Relaxed point defects in SbAs3B4 (Pmn21)

Each is one defect in a periodic cell, named by the atoms that it adds and removes. Nearby atoms may have rearranged, and its site needn't be the most stable one. Unless it was free, the lattice is the bulk crystal's, which may come from another functional.

One As vacancy (As23B32Sb8, charge -3, atomic moments summing to 1 μB), loosely relaxed in r2SCAN:
63
Lattice="6.8943 5.9718 -5.709 6.8943 -5.9718 -5.709 -6.8943 5.9718 -5.709" pbc="T T T"
B 6.896 4.797 -14.922
As 5.159 3.943 -14.279
As 8.632 3.943 -14.278
Sb 3.621 7.005 -14.304
B 6.896 1.145 -12.165
B 1.806 3.941 -12.203
B 5.071 3.901 -12.185
B 8.721 3.901 -12.184
B 1.828 9.889 -12.181
B 3.424 0.964 -11.961
B 10.37 0.965 -11.96
B 3.448 6.9 -12.034
Sb 6.896 4.979 -11.468
As 1.638 2.034 -11.426
As 5.16 1.996 -11.384
As 8.634 1.996 -11.384
As 3.447 4.909 -11.422
Sb 0.002 5.001 -11.398
As 1.746 7.967 -11.423
Sb 0.002 10.959 -11.413
B -0.827 2.324 -9.548
B 0.841 2.323 -9.546
B 3.452 -1.112 -9.312
B 10.34 -1.113 -9.313
B 5.239 1.994 -9.291
B 8.55 1.993 -9.291
B 3.431 4.783 -9.328
B -1.659 8.003 -9.322
B 1.662 8.003 -9.322
B 6.895 -0.971 -9.169
B 6.897 4.966 -9.191
B 0.002 5.149 -9.137
As 5.168 -1.999 -8.566
As 8.624 -1.999 -8.567
Sb 3.274 1.034 -8.596
As 6.895 1.019 -8.557
As 5.175 3.923 -8.564
As 8.619 3.921 -8.563
As -1.633 3.974 -8.584
As 1.64 3.977 -8.585
Sb -3.453 6.917 -8.539
Sb 3.457 6.919 -8.539
As 0.002 7.091 -8.55
B 6.897 -4.858 -6.569
B 5.092 -2.031 -6.493
B 6.895 1.131 -6.474
B -1.815 3.917 -6.486
B 1.819 3.918 -6.486
B 5.071 3.918 -6.473
B 3.448 0.928 -6.325
B 0.001 1.132 -6.335
As 5.264 -3.938 -5.715
As 3.452 -1.063 -5.712
As -1.729 1.992 -5.708
As 1.731 1.992 -5.709
As 5.151 1.996 -5.715
As -3.444 4.926 -5.702
As 3.448 4.926 -5.702
Sb 0.001 4.979 -5.72
B 3.469 -1.192 -3.619
B -1.641 2.041 -3.613
B 1.645 2.04 -3.614
As 0.002 1.015 -2.909

One As vacancy (As23B32Sb8, charge -1, atomic moments summing to 1 μB), loosely relaxed in r2SCAN:
63
Lattice="6.8943 5.9718 -5.709 6.8943 -5.9718 -5.709 -6.8943 5.9718 -5.709" pbc="T T T"
B 6.896 4.768 -14.939
As 5.168 3.923 -14.288
As 8.624 3.924 -14.287
Sb 3.728 6.98 -14.293
B 6.897 1.138 -12.177
B 1.807 3.949 -12.186
B 5.071 3.913 -12.198
B 8.722 3.913 -12.197
B 1.824 9.9 -12.197
B 3.422 0.965 -11.991
B 10.371 0.965 -11.991
B 3.48 6.925 -12.033
Sb 6.897 4.994 -11.48
As 1.653 2.03 -11.423
As 5.152 2.008 -11.41
As 8.641 2.008 -11.41
As 3.452 4.924 -11.43
Sb 0.002 5.022 -11.413
As 1.75 7.977 -11.442
B -0.958 2.113 -9.37
B 0.963 2.113 -9.37
B 3.421 -1.113 -9.33
B 10.371 -1.113 -9.33
B 5.19 2.021 -9.319
B 8.603 2.021 -9.319
B 3.429 4.796 -9.341
B -1.656 7.987 -9.34
B 1.66 7.988 -9.339
B 6.896 -0.966 -9.166
B 6.896 4.996 -9.201
B 0.002 5.114 -9.148
As 5.163 -1.98 -8.557
As 8.631 -1.981 -8.557
Sb 3.171 1.008 -8.584
As 6.897 1.017 -8.565
As 5.166 3.945 -8.576
As 8.626 3.944 -8.575
As -1.635 3.971 -8.574
As 1.64 3.97 -8.574
Sb -3.45 6.923 -8.554
Sb 3.454 6.923 -8.555
As 0.002 7.064 -8.566
B 6.897 -4.857 -6.551
B 5.091 -2.023 -6.478
B 6.896 1.142 -6.485
B -1.812 3.937 -6.479
B 1.815 3.937 -6.48
B 5.074 3.928 -6.489
B 3.418 0.953 -6.324
B 0.001 1.16 -6.308
As 5.246 -3.942 -5.714
As 3.447 -1.048 -5.72
As -1.728 2.025 -5.685
As 1.732 2.025 -5.685
As 5.148 2.005 -5.734
As -3.45 4.936 -5.715
As 3.454 4.936 -5.716
Sb 0.002 4.989 -5.712
Sb 6.896 4.981 -5.715
B 3.469 -1.177 -3.631
B -1.647 2.06 -3.602
B 1.651 2.06 -3.602
As 0.002 1.04 -2.899

One As vacancy (As23B32Sb8, charge -2, atomic moments summing to 0.5 μB), loosely relaxed in r2SCAN:
63
Lattice="6.8943 5.9718 -5.709 6.8943 -5.9718 -5.709 -6.8943 5.9718 -5.709" pbc="T T T"
B 6.895 4.786 -14.928
As 5.162 3.939 -14.281
As 8.628 3.938 -14.281
Sb 3.666 7.003 -14.3
B 6.897 1.139 -12.176
B 1.801 3.942 -12.193
B 5.073 3.907 -12.188
B 8.72 3.907 -12.189
B 1.824 9.896 -12.189
B 3.425 0.965 -11.98
B 10.371 0.967 -11.977
B 3.46 6.91 -12.037
Sb 6.897 4.995 -11.472
As 1.645 2.026 -11.429
As 5.158 2 -11.397
As 8.634 2 -11.396
As 3.447 4.915 -11.426
Sb 0.002 5.019 -11.402
As 1.746 7.972 -11.433
Sb 0.002 10.956 -11.413
B -0.88 2.205 -9.444
B 0.911 2.206 -9.445
B 3.436 -1.108 -9.32
B 10.353 -1.107 -9.319
B 5.212 2.004 -9.306
B 8.57 2.002 -9.305
B 3.432 4.785 -9.337
B -1.66 8.001 -9.329
B 1.662 8.001 -9.329
B 6.895 -0.964 -9.159
B 6.897 4.979 -9.193
B 0.003 5.129 -9.136
As 5.165 -1.99 -8.561
As 8.627 -1.992 -8.562
Sb 3.223 1.029 -8.591
As 6.892 1.025 -8.564
As 5.167 3.928 -8.569
As 8.625 3.926 -8.569
As -1.631 3.966 -8.578
As 1.642 3.973 -8.578
Sb -3.452 6.915 -8.552
Sb 3.456 6.919 -8.551
As 0.002 7.077 -8.564
B 6.898 -4.863 -6.568
B 5.098 -2.03 -6.483
B 6.895 1.139 -6.483
B -1.811 3.931 -6.481
B 1.815 3.932 -6.481
B 5.073 3.925 -6.479
B 3.434 0.938 -6.327
B 0 1.155 -6.339
As 5.259 -3.946 -5.715
As 3.453 -1.059 -5.717
As -1.731 2.011 -5.701
As 1.733 2.011 -5.701
As 5.15 2.001 -5.724
As -3.446 4.933 -5.708
As 3.451 4.935 -5.707
Sb 0.002 4.988 -5.706
B 3.47 -1.194 -3.627
B 1.648 2.049 -3.611
B -1.644 2.052 -3.612
As 0.001 1.026 -2.911

One As vacancy (As23B32Sb8, charge -4, atomic moments summing to 0.5 μB), loosely relaxed in r2SCAN:
63
Lattice="6.8943 5.9718 -5.709 6.8943 -5.9718 -5.709 -6.8943 5.9718 -5.709" pbc="T T T"
B 6.896 4.825 -14.866
As 5.172 3.944 -14.274
As 8.62 3.944 -14.274
Sb 3.628 7 -14.302
B 6.896 1.154 -12.158
B 1.815 3.946 -12.214
B 5.076 3.894 -12.18
B 8.717 3.892 -12.18
B 1.822 9.89 -12.173
B 3.425 0.954 -11.963
B 10.368 0.954 -11.962
B 3.448 6.902 -12.028
Sb 6.898 4.981 -11.468
As 1.635 2.045 -11.443
As 5.156 1.991 -11.377
As 8.636 1.99 -11.376
As 3.453 4.909 -11.424
Sb 0.003 4.987 -11.387
As 1.745 7.968 -11.41
Sb 0.002 10.956 -11.362
B -0.804 2.41 -9.62
B 0.814 2.408 -9.618
B 3.45 -1.12 -9.309
B 10.342 -1.119 -9.31
B 5.239 1.981 -9.281
B 8.552 1.98 -9.281
B 3.44 4.774 -9.326
B -1.671 8.012 -9.313
B 1.673 8.012 -9.313
B 6.896 -0.98 -9.17
B 6.897 4.943 -9.189
B 0.002 5.183 -9.126
As 5.166 -2.005 -8.574
As 8.626 -2.006 -8.574
Sb 3.269 1.028 -8.593
As 5.178 3.908 -8.553
As 8.616 3.907 -8.552
As -1.632 3.988 -8.594
As 1.638 3.989 -8.594
As 6.895 1.013 -8.548
Sb -3.458 6.906 -8.544
Sb 3.461 6.908 -8.544
As 0.001 7.12 -8.54
B 6.897 -4.859 -6.571
B 5.084 -2.025 -6.504
B 6.895 1.129 -6.464
B -1.811 3.908 -6.492
B 1.815 3.909 -6.492
B 5.077 3.918 -6.465
B 0.002 1.105 -6.356
B 3.448 0.929 -6.319
As 5.265 -3.927 -5.734
As 3.446 -1.063 -5.715
As -1.713 1.979 -5.718
As 1.717 1.979 -5.718
As 5.152 1.997 -5.702
As -3.442 4.916 -5.703
As 3.447 4.916 -5.703
Sb 0.002 4.976 -5.723
B 3.459 -1.201 -3.617
B -1.638 2.034 -3.619
B 1.643 2.033 -3.619
As 0.002 1.003 -2.911

One Sb vacancy (As24B32Sb7, charge -3, atomic moments summing to 1.1 μB), relaxed in r2SCAN:
63
Lattice="6.8943 5.9718 -5.709 6.8943 -5.9718 -5.709 -6.8943 5.9718 -5.709" pbc="T T T"
B 6.896 5.011 -14.871
As 5.175 3.953 -14.275
As 8.617 3.953 -14.276
Sb 3.456 6.96 -14.277
B 6.895 1.141 -12.206
B 1.9 3.86 -12.234
B 5.06 3.938 -12.18
B 8.731 3.938 -12.182
B 1.839 9.877 -12.172
B 3.441 0.958 -12.02
B 10.35 0.958 -12.021
B 3.442 6.914 -12.006
As 1.711 2.033 -11.427
As 5.162 2.018 -11.428
As 8.629 2.018 -11.429
As 3.396 4.923 -11.42
Sb 6.896 4.99 -11.432
As 1.707 7.949 -11.431
B 3.461 -1.131 -9.341
B 10.331 -1.13 -9.34
B 5.267 2.04 -9.338
B 8.526 2.04 -9.339
B -1.622 2.057 -9.339
B 1.625 2.057 -9.338
B 3.433 4.832 -9.331
B -1.613 8.006 -9.34
B 1.616 8.004 -9.34
B 6.896 -0.956 -9.163
B 0.002 5.006 -9.202
B 6.897 5.001 -9.162
Sb 3.442 0.987 -8.569
As 0.002 1.055 -8.577
As -1.655 3.994 -8.61
As 1.659 3.994 -8.609
As 5.173 3.95 -8.556
As 8.622 3.951 -8.557
As 0.001 6.949 -8.622
Sb 3.441 6.955 -8.581
As 5.188 -2.01 -8.541
As 8.604 -2.009 -8.54
As 6.897 1.066 -8.544
B 6.896 1.425 -6.589
B 6.896 -4.859 -6.47
B 4.999 -2.112 -6.526
B 0.002 1.148 -6.483
B -1.818 3.915 -6.496
B 1.823 3.915 -6.496
B 5.06 3.905 -6.462
B 3.457 0.942 -6.298
As 5.187 -3.939 -5.719
As 3.502 -1.049 -5.713
As -1.729 2.006 -5.715
As 1.734 2.006 -5.716
As 5.191 1.977 -5.722
As -3.428 4.93 -5.724
As 3.433 4.931 -5.723
Sb 0.002 4.975 -5.727
Sb 6.897 4.955 -5.722
B 3.466 -1.139 -3.624
B -1.623 2.044 -3.624
B 1.627 2.044 -3.624
As 0.002 1.034 -2.858
Sb 3.457 0.983 -2.872

One Sb vacancy (As24B32Sb7, charge -2, atomic moments summing to 0.6 μB), relaxed in r2SCAN:
63
Lattice="6.8943 5.9718 -5.709 6.8943 -5.9718 -5.709 -6.8943 5.9718 -5.709" pbc="T T T"
B 6.896 5.016 -14.87
As 5.166 3.964 -14.276
As 8.627 3.965 -14.277
B 6.898 1.144 -12.201
B 1.873 3.879 -12.225
B 5.056 3.939 -12.182
B 8.735 3.94 -12.182
B 1.831 9.88 -12.183
B 10.362 0.949 -12.016
B 3.432 0.951 -12.016
B 3.442 6.919 -12.018
As 1.71 2.047 -11.437
As 5.156 2.015 -11.429
As 8.639 2.016 -11.429
As 3.393 4.922 -11.435
Sb 6.896 4.985 -11.433
As 1.706 7.947 -11.434
B 3.468 -1.136 -9.344
B 10.325 -1.136 -9.343
B 1.629 2.05 -9.349
B 5.268 2.037 -9.337
B 8.527 2.037 -9.338
B -1.626 2.05 -9.349
B 3.443 4.843 -9.348
B -1.63 8.017 -9.342
B 1.634 8.017 -9.342
B 6.897 -0.953 -9.165
B 6.896 5.011 -9.166
B 0.003 5.023 -9.084
Sb 3.445 0.981 -8.576
Sb 10.349 0.981 -8.576
As 0.002 1.051 -8.584
As -1.695 3.977 -8.605
As 1.699 3.977 -8.604
As 5.17 3.956 -8.569
As 8.624 3.956 -8.57
As 0.003 7.005 -8.606
Sb 3.453 6.958 -8.572
As 5.192 -2.007 -8.534
As 8.6 -2.006 -8.531
As 6.897 1.041 -8.548
B 6.897 -4.848 -6.481
B 5.007 -2.104 -6.527
B 0.002 1.132 -6.49
B 6.897 1.269 -6.538
B -1.811 3.919 -6.491
B 1.814 3.918 -6.491
B 5.068 3.908 -6.472
B 3.456 0.949 -6.31
As 5.188 -3.929 -5.729
As 3.504 -1.048 -5.727
As -1.725 2.003 -5.721
As 1.729 2.003 -5.721
As 5.193 1.974 -5.724
As -3.439 4.921 -5.725
As 3.443 4.919 -5.724
Sb 0.002 4.991 -5.724
Sb 6.897 4.975 -5.718
B 3.457 -1.129 -3.64
B -1.621 2.051 -3.629
B 1.625 2.051 -3.628
As 0.002 1.041 -2.866
Sb 3.446 0.987 -2.862

One Sb vacancy (As24B32Sb7, charge -4, atomic moments summing to 0.6 μB), relaxed in r2SCAN:
63
Lattice="6.8943 5.9718 -5.709 6.8943 -5.9718 -5.709 -6.8943 5.9718 -5.709" pbc="T T T"
B 6.895 5.011 -14.87
As 5.165 3.957 -14.271
As 8.625 3.956 -14.271
Sb 3.453 6.964 -14.276
B 1.931 3.826 -12.257
B 6.895 1.155 -12.206
B 5.044 3.941 -12.177
B 8.748 3.94 -12.177
B 1.849 9.88 -12.167
B 3.442 0.939 -12.014
B 10.35 0.941 -12.014
B 3.438 6.92 -12.006
As 1.715 2.03 -11.435
As 5.152 2.021 -11.425
As 8.639 2.02 -11.425
As 3.382 4.922 -11.424
Sb 6.896 4.981 -11.435
As 1.7 7.956 -11.435
B 3.472 -1.137 -9.341
B 10.318 -1.136 -9.341
B 5.263 2.043 -9.338
B 8.53 2.043 -9.338
B -1.623 2.064 -9.342
B 1.626 2.063 -9.343
B 3.427 4.838 -9.332
B -1.61 8.014 -9.342
B 1.612 8.013 -9.341
B 6.895 -0.95 -9.175
B 0.003 5.026 -9.192
B 6.897 4.998 -9.157
Sb 3.445 0.991 -8.569
As 0.002 1.056 -8.582
As -1.648 4.005 -8.611
As 1.654 4.004 -8.611
As 5.166 3.951 -8.555
As 8.628 3.952 -8.555
As 0.001 6.958 -8.614
Sb 3.438 6.967 -8.574
As 5.191 -2.013 -8.538
As 8.601 -2.014 -8.536
As 6.896 1.068 -8.542
B 6.896 1.455 -6.597
B 6.896 -4.866 -6.464
B 4.972 -2.143 -6.546
B 0.002 1.136 -6.485
B -1.816 3.901 -6.497
B 1.821 3.902 -6.497
B 5.049 3.909 -6.458
B 3.461 0.948 -6.299
As 5.184 -3.941 -5.726
As 3.517 -1.05 -5.715
As -1.725 1.998 -5.715
As 1.731 1.998 -5.717
As 5.198 1.985 -5.726
As -3.41 4.918 -5.718
As 3.414 4.919 -5.718
Sb 6.896 4.947 -5.725
Sb 0.001 4.979 -5.731
B 3.473 -1.133 -3.623
B -1.619 2.044 -3.622
B 1.623 2.044 -3.624
As 0.002 1.028 -2.855
Sb 3.46 0.995 -2.865

One B vacancy (As24B31Sb8, charge -3), loosely relaxed in r2SCAN:
63
Lattice="6.8943 5.9718 -5.709 6.8943 -5.9718 -5.709 -6.8943 5.9718 -5.709" pbc="T T T"
B 6.895 5.039 -14.869
As 5.161 3.989 -14.283
As 8.63 3.99 -14.283
B 6.895 1.163 -12.224
B 1.787 3.941 -12.203
B 5.065 3.937 -12.192
B 8.726 3.936 -12.192
B 1.816 9.902 -12.191
B 3.447 0.957 -12.031
B 10.343 0.957 -12.03
B 3.437 6.92 -12.016
As 1.735 2.023 -11.422
As 5.168 2.014 -11.429
As 8.623 2.013 -11.43
As 3.431 4.922 -11.422
Sb 6.896 4.986 -11.432
As 1.715 7.981 -11.423
Sb 0.001 4.987 -11.254
B 3.474 -1.122 -9.336
B 10.316 -1.121 -9.336
B -1.66 2.044 -9.322
B 1.662 2.045 -9.321
B 5.272 2.051 -9.334
B 8.518 2.05 -9.334
B 3.471 4.815 -9.321
B -1.606 8.057 -9.32
B 1.604 8.057 -9.32
B 6.895 -0.961 -9.205
B 6.895 5.011 -9.165
As 5.189 -2.014 -8.571
As 8.602 -2.014 -8.571
Sb 3.457 0.981 -8.572
As 6.895 1.033 -8.576
Sb 10.334 0.983 -8.572
As 0.002 1.074 -8.581
As -1.716 3.991 -8.594
As 1.718 3.992 -8.594
As 5.194 3.972 -8.575
As 8.597 3.971 -8.575
As -0.001 6.99 -8.605
Sb 3.425 6.953 -8.584
B 6.896 -4.838 -6.475
B 5.109 -2.032 -6.494
B 0.001 1.136 -6.482
B 6.895 1.099 -6.497
B -1.85 3.906 -6.504
B 1.853 3.906 -6.504
B 5.08 3.93 -6.483
B 3.458 0.948 -6.307
Sb 0.002 4.983 -5.763
As 5.163 -3.949 -5.713
As 3.467 -1.051 -5.714
As -1.738 2.007 -5.711
As 1.74 2.008 -5.711
As 5.18 2.01 -5.714
As -3.442 4.928 -5.717
As 3.444 4.929 -5.716
Sb 6.895 4.99 -5.713
B 3.425 -1.158 -3.613
B -1.629 2.034 -3.618
B 1.631 2.034 -3.618
As 0.001 1.036 -2.86
Sb 3.468 0.979 -2.875

One B vacancy (As24B31Sb8, charge -2, atomic moments summing to 0.7 μB), loosely relaxed in r2SCAN:
63
Lattice="6.8943 5.9718 -5.709 6.8943 -5.9718 -5.709 -6.8943 5.9718 -5.709" pbc="T T T"
B 6.895 5.029 -14.872
As 5.162 3.986 -14.283
As 8.629 3.988 -14.282
B 6.896 1.169 -12.219
B 1.787 3.941 -12.206
B 5.064 3.938 -12.191
B 8.726 3.938 -12.19
B 1.819 9.899 -12.189
B 3.451 0.959 -12.03
B 10.339 0.959 -12.03
B 3.436 6.925 -12.018
As 1.734 2.024 -11.429
As 5.167 2.019 -11.427
As 8.624 2.019 -11.426
As 3.426 4.93 -11.428
Sb 6.895 4.987 -11.431
As 1.714 7.983 -11.42
Sb 0 4.993 -11.269
B 3.472 -1.12 -9.339
B 10.317 -1.121 -9.339
B -1.652 2.031 -9.334
B 1.652 2.032 -9.334
B 5.268 2.06 -9.336
B 8.521 2.059 -9.335
B 3.438 4.838 -9.335
B -1.601 8.057 -9.321
B 1.603 8.06 -9.321
B 6.895 -0.954 -9.197
B 6.896 5.024 -9.169
As 5.19 -2.011 -8.575
As 8.601 -2.012 -8.575
As 0.001 1.048 -8.58
Sb 3.464 0.978 -8.57
As 6.895 1.042 -8.571
Sb 10.326 0.977 -8.569
As -1.723 3.934 -8.571
As 1.728 3.934 -8.569
As 5.179 3.971 -8.566
As 8.614 3.97 -8.566
Sb -3.42 6.962 -8.583
As 0.003 6.988 -8.596
Sb 3.422 6.963 -8.582
B 6.895 -4.838 -6.476
B 5.109 -2.032 -6.498
B 0 1.129 -6.486
B 6.894 1.102 -6.497
B -1.841 3.899 -6.497
B 1.843 3.899 -6.496
B 5.076 3.928 -6.481
B 3.459 0.953 -6.31
Sb 0.001 4.994 -5.754
As 5.162 -3.948 -5.721
As 3.47 -1.042 -5.719
As -1.734 2.003 -5.71
As 1.735 2.003 -5.71
As 5.18 2.012 -5.712
As -3.44 4.933 -5.719
As 3.442 4.934 -5.719
Sb 6.895 4.991 -5.715
B 3.459 -1.135 -3.626
B -1.63 2.038 -3.62
B 1.632 2.037 -3.62
As 0.002 1.041 -2.858

One interstitial As atom (As25B32Sb8, charge +1), loosely relaxed in r2SCAN:
65
Lattice="6.8943 5.9718 -5.709 6.8943 -5.9718 -5.709 -6.8943 5.9718 -5.709" pbc="T T T"
B 6.89 5.015 -14.885
As 5.149 3.995 -14.271
As 8.54 3.858 -14.246
B 6.849 1.145 -12.187
B 8.696 3.88 -12.169
B 5.076 4.005 -12.188
B 1.753 4.123 -12.228
B 1.708 9.707 -12.245
B 10.32 0.948 -12.027
B 3.439 6.913 -12.022
B 3.408 1.294 -11.943
As 1.62 2.291 -11.455
As 8.608 1.974 -11.421
As 5.193 2.133 -11.405
As 3.435 4.964 -11.421
Sb 6.918 4.985 -11.424
As 1.616 7.842 -11.42
Sb 0.021 10.977 -11.425
As 2.678 0.062 -10.519
B 3.434 -1.659 -9.434
B 10.327 -1.103 -9.341
B -1.626 2.021 -9.349
B 8.517 2.019 -9.342
B 1.572 2.219 -9.327
B 5.335 2.159 -9.338
B 3.435 4.876 -9.334
B 1.555 7.936 -9.325
B -1.679 8.041 -9.3
B 6.863 -0.928 -9.183
B 6.915 5.045 -9.162
B -0.061 5.055 -9.167
As 8.592 -1.951 -8.588
Sb 10.34 0.994 -8.569
As 0.028 1.053 -8.578
As 6.877 1.055 -8.57
As -1.713 3.929 -8.609
As 8.587 3.923 -8.593
As 5.188 4.045 -8.558
As -0.081 7.008 -8.554
Sb 3.432 6.967 -8.573
As 5.215 -2.045 -8.545
Sb 3.489 1.301 -8.501
As 1.669 4.083 -8.542
Sb -3.481 6.953 -8.491
B -1.674 3.78 -6.56
B 6.891 -4.795 -6.484
B 5.048 -2.069 -6.465
B 0.065 1.082 -6.492
B 6.778 1.105 -6.49
B 1.801 3.971 -6.457
B 5.061 3.962 -6.472
B 3.414 0.962 -6.264
As 5.136 -3.983 -5.719
As 3.419 -1.056 -5.713
Sb 6.808 -0.944 -5.714
As -1.652 1.888 -5.717
As 1.713 2.039 -5.692
As 5.129 2.048 -5.69
As -3.397 4.051 -5.683
Sb -0.034 5.009 -5.713
As 3.438 4.951 -5.714
B 3.428 -1.143 -3.591
B -1.604 2.006 -3.617
B 1.624 2.074 -3.599
As 0.021 1.049 -2.851

One interstitial As atom (As25B32Sb8, charge +3), loosely relaxed in r2SCAN:
65
Lattice="6.8943 5.9718 -5.709 6.8943 -5.9718 -5.709 -6.8943 5.9718 -5.709" pbc="T T T"
B 6.907 5.008 -14.881
As 8.604 3.932 -14.279
As 5.176 3.976 -14.303
B 6.982 1.087 -12.24
B 1.795 3.94 -12.217
B 5.102 3.94 -12.217
B 8.719 3.917 -12.193
B 1.812 9.9 -12.201
B 3.449 7.017 -12.061
B 3.448 0.919 -12.029
B 10.342 0.963 -12.017
As 1.627 1.961 -11.528
As 5.271 1.96 -11.527
As 3.449 5.034 -11.525
As 8.637 2.005 -11.431
Sb 6.913 4.984 -11.437
As 1.722 7.997 -11.436
As 3.45 2.918 -10.021
B 3.449 -1.224 -9.375
B 1.588 2.053 -9.353
B 5.312 2.055 -9.352
B 1.621 8.001 -9.362
B 10.343 -1.113 -9.336
B -1.615 2.054 -9.348
B 8.512 2.054 -9.347
B 3.449 4.889 -9.316
B -1.629 8.026 -9.326
B 6.886 -0.965 -9.173
B -0.062 5.043 -9.191
B 6.96 5.044 -9.191
As 5.189 -2.041 -8.571
As 8.617 -1.995 -8.594
Sb 10.344 1.008 -8.592
As -1.731 3.964 -8.575
As 8.629 3.964 -8.574
As 0.003 7.021 -8.597
Sb 3.449 7.013 -8.551
Sb 3.449 0.796 -8.457
As -0.03 1.016 -8.548
As 6.929 1.016 -8.548
As 1.594 4.03 -8.487
As 5.305 4.031 -8.487
B 6.809 -4.883 -6.531
B 5.072 -2.056 -6.485
B 0.002 1.129 -6.475
B 6.896 1.129 -6.474
B -1.81 3.928 -6.492
B 1.825 3.921 -6.428
B 5.073 3.922 -6.427
B 3.449 0.943 -6.234
As 5.154 -3.967 -5.723
As 3.449 -1.07 -5.704
Sb 6.877 -0.987 -5.728
As -1.718 2.026 -5.728
As 1.727 2.002 -5.703
As 5.171 2.003 -5.704
As -3.446 4.904 -5.733
As 3.449 4.944 -5.711
Sb -0.003 4.978 -5.715
Sb 6.9 4.979 -5.714
B -1.617 2.028 -3.654
B 3.449 -1.138 -3.62
B 1.633 2.054 -3.616
As 0.001 1.049 -2.888
Sb 3.449 0.984 -2.878

One interstitial As atom (As25B32Sb8, charge -1), loosely relaxed in r2SCAN:
65
Lattice="6.8943 5.9718 -5.709 6.8943 -5.9718 -5.709 -6.8943 5.9718 -5.709" pbc="T T T"
B 6.967 4.852 -14.887
As 5.197 3.919 -14.303
Sb 3.553 7.009 -14.319
As 8.657 3.875 -14.238
B 6.915 1.13 -12.212
B 1.851 3.931 -12.237
B 5.101 3.91 -12.224
B 8.733 3.906 -12.165
B 1.794 9.902 -12.193
B 10.358 0.93 -12.058
B 3.444 0.979 -12.007
B 3.487 6.928 -12.05
As 3.492 4.926 -11.472
As 1.755 7.976 -11.455
As 1.749 2.028 -11.443
As 5.185 2.008 -11.438
As 8.648 1.995 -11.433
Sb 6.895 4.981 -11.441
B -1.396 1.779 -9.54
B 10.376 -1.138 -9.356
B 1.719 2.019 -9.354
B 8.564 2.055 -9.351
B 3.581 4.822 -9.395
B 1.685 7.975 -9.35
B 5.32 2.037 -9.349
B 0.284 5.057 -9.312
B -1.601 7.977 -9.348
B 3.411 -1.11 -9.208
B 6.92 -0.934 -9.194
B 6.814 5.026 -9.196
As 5.191 -1.995 -8.557
As 8.629 -1.985 -8.608
As 0.14 0.833 -8.62
As 6.945 1.05 -8.606
As -0.645 3.444 -8.609
As 1.928 3.976 -8.625
As 5.204 3.952 -8.593
As 8.45 4.006 -8.599
Sb 3.484 6.913 -8.602
As 0.042 6.981 -8.594
Sb 3.511 0.996 -8.538
As -2.733 3.814 -8.042
B 6.948 -4.874 -6.534
B 0.009 1.134 -6.527
B 6.914 1.144 -6.523
B 1.834 3.942 -6.528
B 5.068 3.916 -6.5
B 5.111 -2.061 -6.449
B 3.464 0.954 -6.295
B -1.985 4.035 -6.206
As 5.218 -4.028 -5.815
Sb 6.953 -0.963 -5.788
Sb -0.019 4.992 -5.76
As 3.458 -1.054 -5.686
As -1.723 2.031 -5.676
As 1.737 2.022 -5.749
As 5.182 2 -5.726
As 3.456 4.915 -5.726
Sb 6.881 4.953 -5.721
As -3.573 5.01 -5.529
B 1.623 2.094 -3.659
B 3.21 -0.993 -3.62
B -1.608 2.046 -3.599
As 0.027 1.044 -2.897
Sb 3.43 1.046 -2.857

One interstitial As atom (As25B32Sb8, charge -3), loosely relaxed in r2SCAN:
65
Lattice="6.8943 5.9718 -5.709 6.8943 -5.9718 -5.709 -6.8943 5.9718 -5.709" pbc="T T T"
B 6.937 4.732 -14.852
As 5.154 3.796 -14.306
As 8.677 3.865 -14.275
Sb 3.555 7.02 -14.308
As 6.376 6.254 -13.708
B 6.902 1.156 -12.202
B 5.088 3.876 -12.199
B 8.737 3.886 -12.185
B 1.841 3.996 -12.24
B 1.834 9.899 -12.161
B 3.446 0.961 -12.056
B 10.349 0.962 -12.053
B 3.482 6.963 -12.047
As 1.781 2.087 -11.512
As 3.506 4.955 -11.475
As 5.153 1.98 -11.421
As 8.644 1.988 -11.421
Sb 0.014 4.996 -11.417
As 1.746 7.975 -11.436
Sb 0.009 10.99 -11.4
Sb 6.917 4.803 -11.233
B 1.787 2.312 -9.504
B -1.827 2.424 -9.543
B 3.643 4.933 -9.39
B -1.666 7.902 -9.37
B 3.428 -1.099 -9.336
B 10.391 -1.114 -9.341
B 6.905 -0.899 -9.251
B 5.245 2.028 -9.325
B 8.546 2.034 -9.328
B 1.665 7.958 -9.347
B 0.024 5.042 -9.152
B 6.898 4.96 -9.012
As -0.011 2.325 -8.708
As 5.198 -1.908 -8.603
As 8.61 -1.922 -8.609
Sb 3.366 1.042 -8.597
As 6.9 1.06 -8.61
As -1.937 4.223 -8.625
As 1.942 4.161 -8.642
As 0.012 7.011 -8.586
Sb 3.511 6.988 -8.597
As 8.603 3.943 -8.533
As 5.193 3.952 -8.535
B 5.074 -1.959 -6.535
B 6.903 1.127 -6.509
B -1.864 3.942 -6.537
B 1.883 3.929 -6.548
B 5.077 3.926 -6.455
B 6.892 -4.763 -6.448
B 3.428 0.979 -6.342
B 0.013 0.932 -6.169
As 5.113 -3.865 -5.819
Sb 0.012 4.98 -5.838
As 3.416 -1.012 -5.747
As -1.707 2.022 -5.682
As 1.728 2.01 -5.726
As 5.163 1.989 -5.74
As -3.454 4.94 -5.712
As 3.47 4.932 -5.717
B 3.242 -1.028 -3.669
B -1.616 2.144 -3.603
B 1.61 2.139 -3.628
Sb 3.371 1.018 -2.892
As -0.003 1.081 -2.847
